Relaxed structures: F-43m AlSb(111)B on P63/mmc MoSe2(0001)

4 cells of AlSb(111)B on 7 of MoSe2(0001), with [10-1] along [5-4-10]; the film is strained by +0.4% and +0.4% in the plane and −0.2% along its normal. The learned potential PET-MAD placed the film on the substrate, for up to three pairs of terminations. DFT then relaxed up to 6 Å on each side of the interface, with the rest of the substrate held and the rest of the film rigid, and the same atoms of each slab alone.

The strained slab of F-43m AlSb(111)B alone (28 Al and 28 Sb atoms), relaxed in r2SCAN+rVV10:
56
Lattice="-1.655 8.5995 0 -6.6199 -5.733 0 0 0 35.84" pbc="T T F"
Al -7.31 -1.493 6.611
Sb -2.347 -0.528 7.439
Sb -5.729 -3.311 7.784
Sb -6.525 0.783 7.793
Sb -3.059 3.793 7.782
Al -5.654 3.288 8.339
Al -4.655 -0.978 8.708
Al -1.574 1.695 8.709
Al -2.465 6.291 8.707
Sb -5.654 3.285 11.117
Sb -4.819 -1.01 11.346
Sb -1.518 1.849 11.348
Sb -2.348 6.16 11.345
Al -7.308 -1.488 12.162
Al -3.998 1.378 12.162
Al -8.135 2.812 12.162
Al -4.825 5.678 12.162
Sb -7.308 -1.489 14.833
Sb -3.998 1.378 14.833
Sb -8.135 2.811 14.833
Sb -4.825 5.678 14.833
Al -5.653 -3.399 15.713
Al -2.343 -0.533 15.713
Al -6.48 0.901 15.713
Al -3.17 3.767 15.713
Sb -5.653 -3.4 18.384
Sb -2.343 -0.533 18.384
Sb -6.48 0.9 18.384
Sb -3.17 3.767 18.384
Al -4.825 -1.01 19.263
Al -1.515 1.856 19.263
Al -5.653 3.289 19.263
Al -2.343 6.156 19.263
Sb -4.825 -1.011 21.935
Sb -1.515 1.855 21.935
Sb -5.653 3.289 21.935
Sb -2.343 6.155 21.935
Al -7.308 -1.488 22.814
Al -3.998 1.378 22.814
Al -8.135 2.812 22.814
Al -4.825 5.678 22.814
Sb -7.312 -1.48 25.491
Sb -4.014 1.401 25.47
Sb -8.12 2.825 25.472
Sb -4.834 5.672 25.472
Al -2.347 -0.521 26.271
Al -5.657 -3.387 26.423
Al -6.485 0.907 26.424
Al -3.173 3.777 26.423
Sb -2.342 -0.529 28.983
Sb -5.461 -3.615 29.108
Al -5.006 -1.046 29.072
Sb -6.378 1.178 29.109
Al -1.455 2.035 29.076
Sb -3.454 3.72 29.11
Al -2.216 6.022 29.067

The interface (28 Al, 28 Mo, 28 Sb and 56 Se atoms), relaxed in r2SCAN+rVV10:
140
Lattice="-1.655 8.5995 0 -6.6199 -5.733 0 0 0 64" pbc="T T F"
Se -6.615 -1.911 6.595
Se -3.305 -1.911 6.595
Se -4.96 0.955 6.595
Se -1.65 0.955 6.595
Se -6.615 3.822 6.595
Se -3.305 3.822 6.595
Se -1.65 6.688 6.595
Mo -6.617 -3.823 8.249
Mo -4.962 -0.956 8.249
Mo -1.652 -0.956 8.249
Mo -6.617 1.91 8.249
Mo -3.307 1.91 8.249
Mo -4.962 4.777 8.249
Mo -1.652 4.777 8.249
Se -6.617 -1.912 9.898
Se -3.307 -1.912 9.898
Se -4.962 0.954 9.898
Se -1.653 0.954 9.898
Se -6.617 3.821 9.898
Se -3.308 3.821 9.898
Se -1.653 6.687 9.898
Se -6.62 -3.822 13.183
Se -4.965 -0.955 13.183
Se -1.655 -0.956 13.183
Se -6.62 1.911 13.183
Se -3.31 1.911 13.183
Se -4.965 4.777 13.183
Se -1.655 4.777 13.183
Mo -6.62 -1.911 14.842
Mo -3.31 -1.911 14.842
Mo -4.965 0.956 14.842
Mo -1.655 0.955 14.842
Mo -6.62 3.822 14.842
Mo -3.31 3.822 14.842
Mo -1.655 6.689 14.842
Se -6.62 -3.822 16.502
Se -4.965 -0.955 16.502
Se -1.655 -0.956 16.502
Se -6.62 1.911 16.502
Se -3.31 1.911 16.502
Se -4.965 4.777 16.502
Se -1.655 4.777 16.502
Se -6.62 -1.911 19.746
Se -3.31 -1.911 19.746
Se -4.965 0.956 19.746
Se -1.655 0.955 19.746
Se -6.62 3.822 19.746
Se -3.31 3.822 19.746
Se -1.655 6.689 19.746
Mo -6.62 -3.822 21.405
Mo -4.965 -0.955 21.405
Mo -1.655 -0.956 21.405
Mo -6.62 1.911 21.405
Mo -3.31 1.911 21.405
Mo -4.965 4.777 21.405
Mo -1.655 4.777 21.405
Se -6.62 -1.911 23.064
Se -3.31 -1.911 23.064
Se -4.965 0.956 23.064
Se -1.655 0.955 23.064
Se -6.62 3.822 23.064
Se -3.31 3.822 23.064
Se -1.655 6.689 23.064
Se -6.631 -3.827 26.33
Se -4.978 -0.957 26.33
Se -1.671 -0.965 26.33
Se -6.634 1.905 26.33
Se -3.318 1.903 26.33
Se -4.976 4.769 26.33
Se -1.667 4.771 26.331
Mo -6.632 -1.915 27.988
Mo -3.328 -1.919 27.988
Mo -1.664 0.944 27.988
Mo -4.975 0.954 27.989
Mo -6.632 3.815 27.987
Mo -3.319 3.812 27.989
Mo -1.671 6.68 27.988
Se -6.629 -3.825 29.641
Se -4.977 -0.954 29.643
Se -1.674 -0.967 29.644
Se -6.638 1.906 29.642
Se -3.314 1.902 29.646
Se -4.975 4.766 29.641
Se -1.667 4.771 29.651
Sb -4.137 -2.307 32.974
Sb -0.931 0.442 32.969
Sb -4.928 1.84 32.973
Al -3.329 -0.003 34.139
Al -6.16 -3.435 34.204
Al -7.225 2.132 34.21
Al -4.887 4.152 34.205
Sb -6.666 -2.848 36.755
Sb -3.334 -0.009 36.788
Sb -7.483 1.391 36.757
Sb -4.129 4.297 36.757
Al -5.8 -0.482 37.642
Al -2.511 2.365 37.64
Al -6.645 3.814 37.624
Al -3.346 6.693 37.641
Sb -5.812 -0.473 40.31
Sb -2.502 2.394 40.31
Sb -6.64 3.827 40.31
Sb -3.33 6.694 40.31
Al -4.157 -2.383 41.189
Al -0.847 0.483 41.189
Al -4.985 1.917 41.189
Al -1.675 4.783 41.189
Sb -4.157 -2.384 43.861
Sb -0.847 0.483 43.861
Sb -4.985 1.916 43.861
Sb -1.675 4.783 43.861
Al -6.64 -2.861 44.74
Al -3.33 0.006 44.74
Al -7.467 1.439 44.74
Al -4.157 4.305 44.74
Sb -6.64 -2.861 47.411
Sb -3.33 0.005 47.411
Sb -7.467 1.438 47.411
Sb -4.157 4.305 47.411
Al -5.812 -0.472 48.29
Al -2.502 2.394 48.29
Al -6.64 3.828 48.29
Al -3.33 6.694 48.29
Sb -5.812 -0.473 50.962
Sb -2.502 2.394 50.962
Sb -6.64 3.827 50.962
Sb -3.33 6.694 50.962
Al -0.846 0.485 51.347
Al -4.177 -2.362 51.956
Al -4.995 1.886 51.959
Al -1.645 4.787 51.958
Sb -0.849 0.476 53.875
Sb -4.222 -2.312 54.745
Sb -5.009 1.832 54.747
Sb -1.582 4.795 54.744
Al -4.158 4.309 54.887
Al -6.777 -3.266 55.46
Al -2.91 0.084 55.464
Al -7.736 1.756 55.453
Sb -0.838 0.478 57.382

The strained slab of F-43m AlSb(111)B alone (28 Al and 28 Sb atoms), relaxed in r2SCAN+rVV10:
56
Lattice="-1.655 8.5995 0 -6.6199 -5.733 0 0 0 38.4" pbc="T T F"
Sb -4.139 -2.317 7.007
Sb -0.944 0.44 7.006
Sb -4.946 1.824 7.01
Al -6.214 -3.391 8.211
Al -3.34 -0.012 8.2
Al -7.26 2.055 8.216
Al -4.828 4.155 8.211
Sb -6.671 -2.856 10.786
Sb -3.338 -0.017 10.843
Sb -7.488 1.38 10.788
Sb -4.129 4.289 10.785
Al -5.803 -0.492 11.684
Al -2.515 2.356 11.682
Al -6.647 3.805 11.658
Al -3.349 6.684 11.682
Sb -5.814 -0.5 14.351
Sb -2.504 2.366 14.351
Sb -6.641 3.8 14.351
Sb -3.331 6.666 14.351
Al -4.159 -2.411 15.23
Al -0.849 0.456 15.23
Al -4.986 1.889 15.23
Al -1.676 4.756 15.23
Sb -4.159 -2.411 17.901
Sb -0.849 0.455 17.901
Sb -4.986 1.889 17.901
Sb -1.676 4.755 17.901
Al -6.641 -2.888 18.78
Al -3.331 -0.022 18.78
Al -7.469 1.411 18.78
Al -4.159 4.278 18.78
Sb -6.641 -2.889 21.452
Sb -3.331 -0.022 21.452
Sb -7.469 1.411 21.452
Sb -4.159 4.277 21.452
Al -5.814 -0.5 22.331
Al -2.504 2.367 22.331
Al -6.641 3.8 22.331
Al -3.331 6.667 22.331
Sb -5.814 -0.5 25.002
Sb -2.504 2.366 25.002
Sb -6.641 3.8 25.002
Sb -3.331 6.666 25.002
Al -0.848 0.458 25.388
Al -4.179 -2.389 25.996
Al -4.997 1.859 25.999
Al -1.646 4.76 25.999
Sb -0.85 0.449 27.916
Sb -4.223 -2.34 28.785
Sb -5.01 1.804 28.788
Sb -1.583 4.768 28.785
Al -4.16 4.282 28.927
Al -6.778 -3.294 29.5
Al -2.912 0.056 29.505
Al -7.738 1.728 29.493
Sb -0.839 0.45 31.423
